Relaxed point defects in CsAu3 (R-3m)

Each is one defect in a periodic cell, named by the atoms that it adds and removes. Nearby atoms may have rearranged, and its site needn't be the most stable one. Unless it was free, the lattice is the bulk crystal's, which may come from another functional.

One interstitial O atom (Au9Cs3O), relaxed in r2SCAN with the lattice free:
13
Lattice="0.4907 -2.3023 6.596 -7.051 -3.9499 -0.741 -6.9159 -12.0975 -1.2589" pbc="T T T"
Au -7.318 -6.773 -0.178
O -6.721 -6.213 1.697
Cs -8.726 -12.785 1.821
Cs -4.438 -4.911 2.397
Cs -6.451 -8.809 2.605
Au -11.291 -17.015 4.612
Au -8.929 -15.694 4.844
Au -9.002 -12.985 5.204
Au -6.641 -11.66 5.375
Au -4.303 -10.336 5.577
Au -4.346 -7.636 5.561
Au -1.935 -6.293 5.915
Au 0.335 -2.311 6.36
